Relaxed structures from a DFT study of interstitial H in amorphous In-Ga-Zn oxide (In:Ga:Zn = 1:1:4)

They can include metastable forms and reference structures, such as a clean host or a free molecule. Learned potentials proposed many of the starting structures, and made any amorphous part.

A periodic cell (Ga12HIn12O84Zn48, charge +1), relaxed in r2SCAN:
157
Lattice="12.4607 0 0 0 12.4607 0 0 0 12.4607" pbc="T T T"
O 2.03 2.356 0.009
Zn 3.825 3.225 0.046
O 10.77 6.398 0.009
Zn 9.546 10.371 0.045
Zn 2.387 0.488 0.096
O 7.588 7.77 0.095
O 2.594 10.009 0.128
Zn 5.991 12.086 0.121
O 8.08 11.627 0.332
Zn 1.208 5.647 0.373
O 11.579 1.427 0.546
Zn 7.657 5.814 0.485
In 2.44 8.036 0.453
Zn 6.971 2.698 0.58
O 3.191 4.973 0.719
O 4.209 0.128 0.788
Ga 4.512 6.163 1.133
O 0.591 7.474 1.162
In 0.174 3.002 1.258
Ga 11.954 12.332 1.384
O 5.273 2.979 1.475
O 5.617 10.04 1.458
Zn 3.789 10.834 1.453
O 10.512 3.896 1.562
O 10.153 9.216 1.588
O 1.281 12.028 1.643
Ga 10.558 5.801 1.735
O 8.301 1.769 1.762
O 6.113 5.74 1.793
Zn 8.489 8.271 1.77
O 8.844 6.333 2.005
Zn 8.876 12.425 2.031
O 3.562 7.397 2.194
Zn 4.546 1.33 2.262
O 0.924 4.664 2.322
Zn 2.766 4.024 2.466
Zn 5.08 8.558 2.747
H 6.846 0.997 2.81
O 2.953 2.128 2.898
O 10.964 12.103 2.896
In 9.284 3.009 3.125
Zn 0.495 7.71 3.107
O 6.111 0.485 3.215
Zn 5.745 3.974 3.225
O 7.112 8.52 3.158
O 3.23 10.464 3.235
Zn 6.795 10.558 3.175
Ga 1.475 10.997 3.215
Zn 7.352 6.24 3.25
O 0.241 9.672 3.345
O 11.311 6.437 3.4
O 0.102 2.363 3.472
In 10.604 10.058 3.484
O 8.599 11.163 3.516
O 7.644 4.214 3.593
O 3.989 4.836 3.682
Ga 1.735 1.724 4.159
In 12.342 4.644 4.186
Ga 3.457 6.538 4.204
Zn 11.468 0.925 4.342
O 1.645 6.829 4.39
O 4.859 7.663 4.456
O 1.389 12.375 4.535
O 9.536 1.439 4.592
O 10.372 4.034 4.706
Zn 4.02 10.973 4.895
Zn 5.789 1.28 5.039
O 8.114 6.712 4.982
Zn 10.117 7.051 4.987
O 5.934 10.343 4.991
O 5.595 3.152 5.193
Zn 8.594 12.274 5.153
Zn 8.52 4.823 5.283
In 6.607 8.301 5.337
O 10.591 8.934 5.268
Zn 3.773 3.808 5.584
O 2.206 2.665 5.655
O 4.38 0.231 5.884
O 3.439 5.74 6.139
O 11.931 1.304 6.224
O 0.44 4.862 6.21
O 2.681 10.477 6.223
Zn 1.57 6.439 6.337
O 7.154 0.551 6.36
In 10.13 2.537 6.398
Ga 1.442 11.856 6.362
Zn 5.918 11.529 6.584
O 12.384 10.981 6.744
O 9.383 11.426 6.742
O 8.456 3.688 6.778
Zn 12.178 9.104 6.77
Zn 9.416 9.525 6.842
O 10.056 6.346 6.865
O 7.755 8.519 7.093
In 6.471 3.434 7.193
O 6.394 5.563 7.162
O 4.937 8.054 7.244
In 0.856 2.718 7.267
Ga 4.729 6.242 7.352
Zn 3.824 1.165 7.535
Zn 8.093 6.466 7.453
O 1.315 8.015 7.5
Zn 11.073 12.197 7.549
O 4.369 3.122 7.648
Zn 11.506 5.261 7.555
O 1.879 0.633 7.717
In 3.276 9.214 7.655
Zn 8.293 0.155 7.971
O 11.407 3.401 7.959
O 5.238 10.57 8.121
O 9.816 1.315 8.167
O 10.773 8.932 8.181
Zn 6.351 8.918 8.386
Zn 10.263 7.191 8.755
O 1.839 3.498 9.012
O 3.969 5.785 8.992
Ga 3.589 3.967 9.118
O 4.969 0.792 9.164
O 6.992 3.17 9.245
O 11.928 6.279 9.305
Zn 0.9 0.16 9.367
O 8.618 6.353 9.436
Ga 10.618 2.429 9.461
Ga 5.769 11.634 9.533
O 11.586 11.704 9.481
In 1.009 7.683 9.642
O 7.578 11.854 9.561
O 3.007 8.874 9.684
Zn 11.026 9.923 9.848
O 12.31 1.742 10.032
Zn 8.215 4.468 10.07
O 6.555 8.441 10.146
Ga 5.763 2.164 10.155
O 10.103 3.958 10.407
Zn 3.84 7.031 10.406
O 4.39 3.3 10.661
Zn 8.346 7.853 10.69
Zn 1.133 3.015 10.77
Zn 3.281 10.498 10.773
Zn 11.357 5.334 10.942
O 1.924 11.926 10.887
O 9.678 1.512 11.036
O 0.065 9.007 10.952
Zn 8.219 0.346 11.124
O 9.797 9.084 11.106
O 5.196 10.868 11.137
Zn 11.273 0.392 11.162
O 2.015 6.747 11.231
O 6.517 1.325 11.642
Zn 0.761 10.589 11.817
O 0.213 4.274 11.941
In 5.984 9.007 12.035
O 7.919 4.137 12.097
O 4.52 7.46 12.169
Zn 9.717 3.109 12.264
O 11.438 11.254 12.415
Zn 11.374 8.222 12.456

A periodic cell (Ga12HIn12O84Zn48, charge +1), relaxed in HSE06:
157
Lattice="12.4607 0 0 0 12.4607 0 0 0 12.4607" pbc="T T T"
O 2.027 2.35 0.016
Zn 3.813 3.234 0.035
O 10.812 6.39 0.03
Zn 9.556 10.379 0.04
Zn 2.386 0.481 0.109
O 7.58 7.77 0.084
O 2.602 9.995 0.131
Zn 5.976 12.097 0.097
O 8.086 11.634 0.323
Zn 1.194 5.655 0.382
Zn 7.648 5.815 0.49
In 2.46 8.032 0.454
O 11.587 1.434 0.559
Zn 6.959 2.705 0.581
O 3.181 4.975 0.724
O 4.207 0.11 0.802
Ga 4.509 6.153 1.123
O 0.625 7.477 1.169
In 0.174 3.005 1.255
Ga 11.946 12.335 1.387
O 5.258 2.985 1.472
O 5.622 10.003 1.452
Zn 3.804 10.807 1.465
O 10.505 3.891 1.577
O 10.153 9.226 1.587
O 1.266 12.017 1.638
Ga 10.565 5.792 1.745
Zn 8.503 8.259 1.747
O 8.281 1.778 1.776
O 6.109 5.756 1.788
O 8.853 6.328 1.995
Zn 8.849 12.431 2.024
O 3.59 7.403 2.179
Zn 4.533 1.333 2.257
O 0.908 4.647 2.338
Zn 2.756 4.024 2.471
Zn 5.152 8.494 2.725
H 6.833 1.028 2.82
O 2.945 2.13 2.915
O 10.97 12.098 2.9
In 9.267 3.006 3.128
Zn 0.514 7.713 3.112
O 6.102 0.519 3.223
Zn 5.731 3.971 3.233
Zn 7.369 6.229 3.248
O 7.16 8.53 3.162
O 3.208 10.487 3.239
Zn 6.804 10.549 3.183
Ga 1.46 11.005 3.216
O 0.23 9.681 3.344
O 11.324 6.419 3.405
O 0.101 2.363 3.479
In 10.604 10.062 3.473
O 8.6 11.174 3.51
O 7.633 4.21 3.586
O 3.978 4.831 3.684
Ga 1.729 1.726 4.171
In 12.304 4.602 4.179
Ga 3.489 6.536 4.214
Zn 11.462 0.931 4.344
O 1.71 6.923 4.402
O 4.956 7.574 4.429
O 1.386 12.379 4.543
O 9.537 1.447 4.593
O 10.352 4.02 4.702
Zn 4.005 10.967 4.895
O 8.127 6.702 4.983
Zn 10.123 7.054 4.995
O 5.918 10.316 4.978
Zn 5.795 1.28 5.061
O 5.591 3.152 5.214
O 10.576 8.943 5.249
Zn 8.602 12.277 5.152
Zn 8.504 4.809 5.281
In 6.644 8.3 5.318
Zn 3.765 3.802 5.591
O 2.186 2.671 5.665
O 4.379 0.224 5.888
O 3.446 5.737 6.141
O 11.92 1.312 6.23
O 0.427 4.889 6.169
O 2.685 10.481 6.249
Zn 1.576 6.449 6.309
O 7.152 0.516 6.352
In 10.122 2.537 6.401
Ga 1.446 11.856 6.364
Zn 5.905 11.507 6.569
O 9.391 11.43 6.743
O 8.436 3.663 6.764
Zn 12.18 9.115 6.784
Zn 9.419 9.529 6.836
O 12.394 10.985 6.751
O 10.059 6.342 6.873
O 7.745 8.526 7.078
In 6.459 3.463 7.203
O 6.393 5.577 7.173
In 0.85 2.698 7.274
O 4.903 8.053 7.251
Ga 4.725 6.244 7.353
Zn 3.826 1.151 7.544
Zn 11.522 5.258 7.546
Zn 8.095 6.48 7.46
O 1.31 8.009 7.517
Zn 11.073 12.2 7.548
O 1.873 0.631 7.719
O 4.373 3.114 7.657
In 3.253 9.203 7.662
O 11.414 3.398 7.946
Zn 8.297 0.161 7.962
O 5.241 10.573 8.125
O 9.813 1.332 8.166
O 10.769 8.936 8.179
Zn 6.33 8.915 8.371
Zn 10.278 7.185 8.747
O 1.838 3.489 9.005
O 3.972 5.774 8.99
Ga 3.583 3.962 9.111
O 4.968 0.785 9.173
O 6.974 3.186 9.244
O 11.937 6.282 9.308
Zn 0.901 0.152 9.377
O 8.623 6.367 9.438
Ga 10.622 2.431 9.457
Ga 5.778 11.631 9.531
O 11.585 11.71 9.479
In 1.003 7.687 9.65
O 7.576 11.877 9.558
O 2.995 8.879 9.68
Zn 11.03 9.926 9.846
O 12.309 1.745 10.026
Ga 5.755 2.166 10.146
Zn 8.213 4.475 10.072
O 6.57 8.486 10.141
O 10.103 3.959 10.397
Zn 3.819 7.025 10.398
O 4.379 3.295 10.652
Zn 8.343 7.873 10.683
Zn 1.132 3.009 10.771
Zn 3.283 10.496 10.781
Zn 11.361 5.327 10.943
O 0.068 9.01 10.949
O 1.922 11.919 10.896
O 9.685 1.517 11.037
Zn 8.214 0.364 11.124
O 9.806 9.085 11.109
O 5.2 10.865 11.133
Zn 11.277 0.402 11.162
O 2.009 6.763 11.234
O 6.508 1.337 11.636
Zn 0.765 10.585 11.831
O 0.218 4.27 11.947
In 5.977 8.996 12.024
O 7.919 4.139 12.097
O 4.527 7.444 12.153
Zn 9.713 3.117 12.257
O 11.44 11.268 12.412
Zn 11.373 8.222 12.45

A periodic cell (Ga12HIn12O84Zn48, charge +1), relaxed in r2SCAN:
157
Lattice="12.4607 0 0 0 12.4607 0 0 0 12.4607" pbc="T T T"
O 2.009 2.346 0.007
Zn 3.831 3.158 0.014
Zn 11.31 8.278 0.01
O 11.331 11.307 0.017
Zn 5.883 12.111 0.019
Zn 2.323 0.472 0.135
O 7.577 7.791 0.091
Zn 9.428 10.441 0.105
O 2.527 9.998 0.153
O 7.876 11.632 0.31
Zn 1.228 5.638 0.376
Zn 6.933 2.772 0.495
Zn 7.683 5.846 0.458
In 2.427 8.024 0.483
O 11.476 1.508 0.57
O 3.219 4.92 0.674
O 4.151 0.103 0.761
Ga 4.52 6.126 1.084
In 0.195 3.024 1.244
O 0.576 7.447 1.182
O 5.52 9.912 1.426
Ga 11.793 12.417 1.446
O 8.513 1.947 1.457
O 5.282 2.938 1.455
Zn 3.777 10.804 1.456
O 10.61 3.985 1.574
O 10.126 9.239 1.572
O 1.148 12.043 1.604
Ga 10.58 5.87 1.721
O 6.123 5.742 1.768
Zn 8.458 8.292 1.779
O 8.848 6.351 2.01
Zn 8.09 0.172 2.09
O 3.561 7.322 2.19
Zn 4.726 1.215 2.256
O 1.009 4.648 2.32
Zn 2.837 3.942 2.412
Zn 5.149 8.444 2.7
O 3.098 2.051 2.877
In 9.32 3.098 3
O 6.215 0.232 3.089
Zn 0.501 7.714 3.124
O 11.109 12.125 3.11
Zn 5.761 3.907 3.213
Zn 7.34 6.211 3.239
O 7.142 8.601 3.185
O 3.135 10.479 3.213
Zn 6.68 10.619 3.209
Ga 1.388 11.011 3.167
O 0.195 9.654 3.343
O 11.326 6.427 3.42
O 8.585 11.2 3.43
O 0.216 2.361 3.479
In 10.556 10.094 3.469
O 7.656 4.196 3.581
O 4.006 4.766 3.682
Ga 1.877 1.718 4.134
In 12.384 4.627 4.156
Ga 3.467 6.484 4.162
Zn 11.806 0.805 4.421
O 1.66 6.805 4.387
O 4.948 7.519 4.395
O 1.376 12.389 4.54
O 9.058 1.542 4.605
O 10.416 3.94 4.667
Zn 5.79 1.12 4.83
Zn 3.977 10.925 4.851
H 8.253 1.936 4.989
O 8.13 6.702 4.951
Zn 10.124 7.068 4.979
O 5.873 10.289 5.037
O 5.617 3.004 5.142
Zn 8.534 12.083 5.139
Zn 8.57 4.839 5.263
In 6.615 8.285 5.326
O 10.56 8.948 5.263
Zn 3.821 3.78 5.551
O 2.261 2.622 5.671
O 4.334 0.213 5.809
O 3.445 5.707 6.121
O 11.886 1.332 6.222
O 0.451 4.831 6.204
O 2.668 10.431 6.219
O 7.118 0.489 6.314
Zn 1.587 6.426 6.33
In 10.192 2.576 6.414
Ga 1.469 11.819 6.369
Zn 5.833 11.524 6.583
O 8.43 3.587 6.651
O 12.361 11 6.688
O 9.369 11.401 6.742
O 10.048 6.29 6.848
Zn 12.172 9.115 6.763
Zn 9.406 9.494 6.852
In 6.461 3.383 7.137
O 6.403 5.519 7.118
O 7.749 8.488 7.095
O 4.929 8.025 7.216
In 0.882 2.738 7.255
Ga 4.739 6.211 7.326
Zn 3.808 1.187 7.445
Zn 8.075 6.453 7.465
O 1.283 7.996 7.5
O 4.364 3.134 7.614
Zn 11.546 5.269 7.575
Zn 11.046 12.166 7.564
O 1.859 0.627 7.703
In 3.264 9.174 7.66
Zn 8.261 0.174 7.939
O 11.428 3.399 7.987
O 9.812 1.309 8.129
O 5.172 10.536 8.104
O 10.774 8.919 8.187
Zn 6.327 8.911 8.367
Zn 10.251 7.174 8.742
O 1.838 3.491 9.007
O 3.973 5.78 8.972
O 4.944 0.795 9.087
Ga 3.586 3.967 9.097
O 7.007 3.154 9.185
O 11.906 6.271 9.325
Zn 0.899 0.151 9.371
O 8.617 6.345 9.436
Ga 10.606 2.391 9.471
Ga 5.704 11.625 9.493
O 11.584 11.683 9.454
O 7.515 11.849 9.505
In 0.957 7.71 9.671
O 2.954 8.859 9.684
Zn 10.98 9.927 9.867
O 12.3 1.716 10.053
Ga 5.754 2.161 10.079
Zn 8.225 4.443 10.085
O 6.554 8.441 10.126
Zn 3.789 7.006 10.397
O 10.096 3.889 10.456
O 4.386 3.286 10.627
Zn 8.345 7.87 10.686
Zn 1.114 3.014 10.76
Zn 3.195 10.482 10.788
O 1.853 11.912 10.917
O 9.65 1.41 10.959
Zn 11.309 5.306 10.971
O 0.016 9.043 10.988
Zn 8.151 0.309 11.092
Zn 11.259 0.345 11.148
O 9.721 9.174 11.126
O 5.118 10.854 11.084
O 1.982 6.756 11.239
O 6.476 1.352 11.586
O 0.224 4.289 11.928
Zn 0.688 10.614 11.934
In 5.952 9.001 12.001
O 7.91 4.183 12.055
O 4.494 7.44 12.146
Zn 9.694 2.905 12.329
O 10.736 6.45 12.443

A periodic cell (Ga12HIn12O84Zn48, charge +1), relaxed in HSE06:
157
Lattice="12.4607 0 0 0 12.4607 0 0 0 12.4607" pbc="T T T"
O 2.005 2.343 0.015
Zn 3.821 3.168 0.006
O 10.772 6.444 0.006
O 11.337 11.318 0.016
Zn 5.876 12.108 0.005
Zn 2.324 0.468 0.142
O 7.569 7.793 0.081
Zn 9.434 10.458 0.108
O 2.531 9.981 0.151
O 7.88 11.65 0.309
Zn 1.217 5.644 0.386
Zn 6.923 2.775 0.492
Zn 7.678 5.848 0.466
In 2.448 8.017 0.481
O 11.485 1.51 0.589
O 3.21 4.922 0.684
O 4.149 0.084 0.768
Ga 4.517 6.118 1.079
In 0.19 3.028 1.239
O 0.62 7.436 1.193
O 5.522 9.889 1.407
Ga 11.799 12.415 1.449
O 8.506 1.962 1.462
O 5.273 2.94 1.454
Zn 3.782 10.78 1.462
O 10.607 3.986 1.598
O 10.12 9.25 1.573
O 1.146 12.033 1.603
Ga 10.586 5.868 1.737
O 6.121 5.756 1.757
Zn 8.461 8.286 1.764
O 8.854 6.353 2.009
Zn 8.076 0.184 2.091
Zn 4.711 1.214 2.247
O 3.593 7.333 2.18
O 0.991 4.626 2.341
Zn 2.825 3.941 2.421
Zn 5.208 8.406 2.681
O 3.096 2.054 2.899
In 9.302 3.102 3
O 6.209 0.24 3.092
Zn 0.526 7.712 3.127
O 11.124 12.111 3.109
Zn 5.746 3.895 3.222
Zn 7.343 6.199 3.24
O 7.174 8.628 3.187
O 3.118 10.495 3.215
Zn 6.689 10.634 3.225
Ga 1.375 11.012 3.169
O 0.186 9.657 3.339
O 11.341 6.41 3.429
O 8.595 11.213 3.434
O 0.213 2.353 3.487
In 10.557 10.094 3.461
O 7.644 4.195 3.572
O 3.998 4.765 3.681
Ga 1.87 1.715 4.143
In 12.346 4.581 4.15
Ga 3.506 6.49 4.165
Zn 11.802 0.805 4.423
O 1.736 6.905 4.401
O 5.05 7.429 4.366
O 1.372 12.388 4.548
O 9.059 1.55 4.596
O 10.396 3.925 4.669
Zn 5.798 1.117 4.852
O 8.145 6.695 4.95
Zn 3.956 10.92 4.855
H 8.282 1.963 5.008
Zn 10.132 7.069 4.987
O 5.849 10.263 5.026
Zn 8.545 12.099 5.141
O 5.611 3.002 5.154
O 10.547 8.955 5.248
Zn 8.552 4.826 5.262
In 6.648 8.289 5.302
Zn 3.812 3.775 5.55
O 2.243 2.624 5.678
O 4.332 0.204 5.813
O 3.458 5.701 6.12
O 11.872 1.338 6.226
O 0.444 4.85 6.167
O 2.667 10.437 6.248
O 7.114 0.455 6.31
Zn 1.6 6.431 6.301
In 10.191 2.582 6.425
Ga 1.467 11.822 6.374
O 8.401 3.536 6.613
Zn 5.819 11.501 6.57
O 12.368 11.003 6.699
O 9.376 11.408 6.746
Zn 12.176 9.124 6.779
Zn 9.41 9.501 6.845
O 10.048 6.278 6.855
In 6.447 3.405 7.143
O 6.407 5.526 7.129
O 7.738 8.498 7.077
O 4.897 8.021 7.222
In 0.879 2.724 7.257
Ga 4.74 6.21 7.326
Zn 3.808 1.173 7.453
Zn 8.075 6.474 7.471
O 1.28 7.987 7.514
O 4.366 3.126 7.618
Zn 11.566 5.268 7.568
Zn 11.045 12.171 7.566
O 1.849 0.628 7.705
In 3.245 9.162 7.664
Zn 8.264 0.18 7.932
O 11.438 3.397 7.976
O 9.808 1.328 8.133
O 5.171 10.538 8.109
O 10.766 8.921 8.184
Zn 6.306 8.907 8.351
Zn 10.265 7.165 8.731
O 1.837 3.483 8.997
O 3.98 5.767 8.969
O 4.944 0.789 9.092
Ga 3.582 3.962 9.088
O 6.987 3.168 9.181
O 11.915 6.273 9.326
Zn 0.896 0.148 9.382
O 8.619 6.365 9.437
Ga 10.608 2.394 9.474
Ga 5.711 11.623 9.49
O 11.579 11.691 9.458
O 7.512 11.87 9.504
In 0.955 7.709 9.678
O 2.942 8.862 9.677
Zn 10.983 9.929 9.862
O 12.297 1.721 10.053
Ga 5.744 2.162 10.071
Zn 8.219 4.452 10.086
O 6.559 8.479 10.119
O 10.093 3.895 10.442
Zn 3.772 6.999 10.388
O 4.374 3.279 10.617
Zn 8.336 7.894 10.68
Zn 1.113 3.014 10.762
Zn 3.198 10.479 10.793
O 1.851 11.905 10.924
O 9.653 1.42 10.964
Zn 11.311 5.302 10.975
O 0.014 9.041 10.98
Zn 8.141 0.33 11.093
O 9.726 9.181 11.133
O 5.121 10.85 11.076
Zn 11.258 0.356 11.153
O 1.98 6.767 11.238
O 6.462 1.36 11.58
O 0.227 4.287 11.935
Zn 0.692 10.606 11.936
In 5.94 8.986 11.991
O 7.91 4.186 12.055
O 4.499 7.421 12.132
Zn 9.676 2.913 12.328
Zn 11.278 8.286 12.446

A periodic cell (Ga12HIn12O84Zn48, charge -1), relaxed in r2SCAN:
157
Lattice="12.4607 0 0 0 12.4607 0 0 0 12.4607" pbc="T T T"
O 1.989 2.366 0.017
O 10.729 6.429 0.029
O 7.571 7.747 0.039
O 11.333 11.315 0.002
Zn 5.854 12.107 0.021
O 2.539 10.009 0.124
Zn 9.448 10.445 0.131
Zn 2.319 0.491 0.169
Zn 1.274 5.642 0.316
O 7.889 11.636 0.31
In 2.489 8.028 0.396
Zn 6.892 2.769 0.52
Zn 7.679 5.83 0.469
O 11.477 1.49 0.599
O 3.219 4.928 0.649
O 4.136 0.095 0.794
Ga 4.526 6.136 1.062
O 0.638 7.438 1.112
In 0.134 3.053 1.247
O 5.535 9.916 1.397
Ga 11.82 12.391 1.444
O 8.465 1.955 1.484
O 5.229 2.914 1.46
Zn 3.771 10.774 1.462
O 10.542 3.963 1.603
O 10.117 9.234 1.603
O 1.17 11.999 1.576
O 6.115 5.693 1.743
Zn 8.445 8.285 1.748
Ga 10.524 5.85 1.761
O 8.799 6.355 2.049
Zn 8.072 0.167 2.084
O 3.579 7.339 2.172
Zn 4.674 1.202 2.303
O 0.986 4.652 2.312
Zn 2.799 3.891 2.368
Zn 5.211 8.432 2.659
O 3.003 2.004 2.86
O 6.202 0.237 3.098
In 9.296 3.018 3.1
Zn 0.547 7.68 3.064
O 11.284 11.997 3.122
Zn 5.751 3.905 3.196
O 7.179 8.644 3.191
O 3.105 10.47 3.211
Ga 1.339 11 3.183
Zn 7.248 6.247 3.277
Zn 6.721 10.63 3.268
O 11.328 6.448 3.409
O 0.206 9.587 3.355
O 8.612 11.254 3.442
O 0.127 2.381 3.476
In 10.557 10.059 3.5
O 7.636 4.195 3.578
O 3.978 4.7 3.621
Ga 1.763 1.691 4.123
Ga 3.514 6.433 4.118
In 12.366 4.637 4.162
O 5.153 7.264 4.246
O 1.713 6.808 4.342
Zn 11.5 0.946 4.388
O 1.399 12.364 4.538
O 9.545 1.47 4.568
O 10.38 4.052 4.701
Zn 5.862 1.145 4.848
Zn 3.933 11.013 4.826
O 8.104 6.706 4.985
Zn 10.096 7.055 4.996
O 5.807 10.249 5.016
O 5.609 3.021 5.144
Zn 8.634 12.272 5.111
Zn 8.516 4.826 5.253
O 10.518 8.937 5.302
In 6.551 8.274 5.391
Zn 3.793 3.725 5.523
O 2.193 2.638 5.627
O 4.394 0.212 5.82
O 3.456 5.671 6.031
O 0.442 4.865 6.198
O 2.65 10.469 6.204
O 7.136 0.484 6.285
O 11.916 1.314 6.253
Zn 1.614 6.432 6.287
In 10.129 2.572 6.39
Ga 1.404 11.827 6.353
Zn 5.875 11.476 6.572
O 12.335 10.968 6.721
O 9.359 11.409 6.731
O 8.433 3.694 6.752
Zn 12.124 9.085 6.77
O 10.041 6.331 6.889
Zn 9.327 9.504 6.898
O 4.876 8.001 7.041
In 6.449 3.378 7.138
In 0.838 2.703 7.234
O 6.346 5.511 7.192
O 7.685 8.457 7.165
Ga 4.668 6.192 7.322
Zn 3.822 1.094 7.485
Zn 8.056 6.425 7.457
O 1.266 7.984 7.453
O 4.35 3.052 7.6
Zn 11.537 5.282 7.569
In 3.293 9.217 7.62
Zn 11.033 12.178 7.555
O 1.858 0.596 7.705
Zn 8.259 0.197 7.908
O 11.394 3.418 7.965
O 9.799 1.334 8.134
O 5.232 10.451 8.088
O 10.728 8.937 8.214
Zn 6.245 8.672 8.551
O 3.699 5.715 8.835
Zn 10.227 7.179 8.762
O 1.799 3.376 8.998
O 4.947 0.682 9.102
Ga 3.533 3.9 9.052
O 6.966 3.136 9.2
O 11.901 6.296 9.338
Zn 0.868 0.172 9.366
Ga 10.578 2.434 9.462
O 8.553 6.402 9.473
Ga 5.795 11.494 9.5
O 11.557 11.702 9.463
O 7.526 12.027 9.513
H 5.393 7.477 9.564
In 1.016 7.7 9.627
O 2.873 8.975 9.617
Zn 11.047 9.92 9.884
O 12.25 1.732 10.061
Ga 5.727 2.082 10.057
Zn 8.175 4.457 10.076
O 7.054 9.267 10.186
Zn 3.931 7.056 10.271
O 10.059 3.943 10.426
O 4.355 3.233 10.585
Zn 8.428 7.976 10.69
Zn 3.15 10.555 10.747
Zn 1.092 2.992 10.771
O 1.807 11.971 10.938
O 9.639 1.476 10.995
Zn 11.287 5.33 10.976
O 0.096 9.029 10.974
Zn 8.149 0.357 11.14
O 5.048 10.887 11.092
Zn 11.228 0.369 11.156
O 2.105 6.755 11.157
O 9.884 9.14 11.227
O 6.439 1.358 11.618
O 0.212 4.305 11.916
In 5.993 9.04 11.943
Zn 0.696 10.616 11.946
O 7.886 4.165 12.059
O 4.55 7.469 12.15
Zn 9.63 2.955 12.358
Zn 3.826 3.159 12.442
Zn 11.356 8.25 12.456

A periodic cell (Ga12HIn12O84Zn48, charge -1), relaxed in HSE06:
157
Lattice="12.4607 0 0 0 12.4607 0 0 0 12.4607" pbc="T T T"
O 1.986 2.363 0.024
O 10.756 6.422 0.047
O 7.565 7.751 0.041
O 11.34 11.324 0.003
Zn 5.85 12.099 0.01
O 2.537 9.991 0.118
Zn 9.456 10.454 0.135
Zn 2.319 0.486 0.17
Zn 1.268 5.645 0.323
O 7.896 11.651 0.309
In 2.508 8.02 0.392
Zn 6.887 2.77 0.515
Zn 7.678 5.833 0.479
O 11.49 1.492 0.615
O 3.213 4.928 0.66
O 4.135 0.084 0.795
Ga 4.527 6.129 1.057
O 0.674 7.432 1.118
In 0.131 3.058 1.245
O 5.528 9.898 1.363
Ga 11.829 12.391 1.446
O 8.461 1.968 1.494
O 5.225 2.913 1.458
Zn 3.771 10.759 1.457
O 10.541 3.962 1.627
O 10.106 9.242 1.61
O 1.17 11.993 1.577
O 6.114 5.695 1.732
Ga 10.528 5.847 1.774
Zn 8.441 8.282 1.751
Zn 8.062 0.174 2.081
O 8.804 6.357 2.053
O 3.612 7.352 2.153
Zn 4.663 1.199 2.292
O 0.972 4.632 2.334
Zn 2.792 3.896 2.383
Zn 5.248 8.42 2.64
O 3.007 2.012 2.888
O 6.2 0.244 3.106
In 9.28 3.02 3.104
Zn 0.57 7.682 3.067
O 11.29 11.994 3.12
Zn 5.739 3.893 3.202
O 7.187 8.669 3.197
O 3.099 10.489 3.208
Ga 1.336 11.005 3.184
Zn 7.248 6.231 3.282
O 0.203 9.594 3.345
Zn 6.738 10.647 3.304
O 11.341 6.433 3.415
O 8.625 11.266 3.446
O 0.13 2.376 3.487
In 10.565 10.064 3.49
O 7.625 4.191 3.577
O 3.976 4.707 3.626
Ga 1.762 1.69 4.137
Ga 3.549 6.441 4.127
In 12.327 4.599 4.156
O 5.208 7.227 4.225
Zn 11.493 0.951 4.386
O 1.785 6.901 4.35
O 1.399 12.363 4.546
O 9.546 1.48 4.567
O 10.362 4.04 4.702
Zn 3.92 10.998 4.833
Zn 5.864 1.139 4.874
O 8.112 6.704 4.987
Zn 10.098 7.061 5
O 5.793 10.23 5.016
Zn 8.646 12.277 5.117
O 5.605 3.018 5.16
Zn 8.505 4.819 5.255
O 10.515 8.946 5.283
In 6.555 8.269 5.378
Zn 3.786 3.725 5.528
O 2.18 2.639 5.641
O 4.39 0.201 5.827
O 3.471 5.67 6.033
O 0.433 4.889 6.157
O 2.653 10.47 6.228
O 7.136 0.447 6.284
O 11.903 1.317 6.258
Zn 1.623 6.439 6.256
In 10.12 2.57 6.393
Ga 1.409 11.825 6.358
Zn 5.86 11.457 6.568
O 8.414 3.667 6.736
O 12.348 10.969 6.737
O 9.37 11.413 6.737
Zn 12.132 9.092 6.784
O 10.043 6.325 6.891
Zn 9.337 9.507 6.886
O 4.853 8.004 7.015
In 6.437 3.407 7.146
O 7.675 8.471 7.143
In 0.832 2.683 7.24
O 6.349 5.525 7.196
Ga 4.671 6.201 7.328
Zn 3.82 1.088 7.488
Zn 8.058 6.45 7.463
O 1.264 7.974 7.464
O 4.354 3.047 7.607
Zn 11.551 5.278 7.558
In 3.285 9.203 7.621
Zn 11.035 12.18 7.555
O 1.851 0.594 7.708
Zn 8.265 0.196 7.906
O 11.401 3.414 7.949
O 9.793 1.349 8.136
O 5.225 10.451 8.097
O 10.724 8.937 8.21
Zn 6.242 8.693 8.537
O 3.712 5.7 8.834
Zn 10.244 7.171 8.752
O 1.796 3.37 8.991
Ga 3.527 3.892 9.045
O 4.949 0.683 9.103
O 6.946 3.152 9.198
O 11.911 6.295 9.339
Zn 0.865 0.164 9.374
Ga 10.58 2.435 9.46
O 8.561 6.419 9.472
H 5.385 7.474 9.524
Ga 5.793 11.498 9.5
O 11.552 11.708 9.467
O 7.52 12.03 9.51
In 1.015 7.701 9.631
O 2.859 8.98 9.605
Zn 11.042 9.922 9.878
O 12.249 1.735 10.056
Ga 5.719 2.086 10.051
Zn 8.174 4.464 10.079
O 7.034 9.26 10.192
Zn 3.924 7.045 10.263
O 10.059 3.944 10.413
O 4.342 3.226 10.58
Zn 8.418 7.988 10.694
Zn 3.152 10.548 10.749
Zn 1.089 2.99 10.772
O 1.806 11.962 10.941
O 9.642 1.479 10.999
Zn 11.29 5.323 10.978
O 0.088 9.025 10.965
Zn 8.14 0.371 11.134
O 5.048 10.885 11.084
Zn 11.229 0.378 11.16
O 2.1 6.767 11.156
O 9.878 9.148 11.227
O 6.429 1.362 11.61
O 0.215 4.301 11.924
In 5.981 9.024 11.934
Zn 0.697 10.607 11.94
O 7.89 4.169 12.059
O 4.557 7.447 12.131
Zn 9.617 2.955 12.361
Zn 3.817 3.166 12.438
Zn 11.34 8.25 12.443
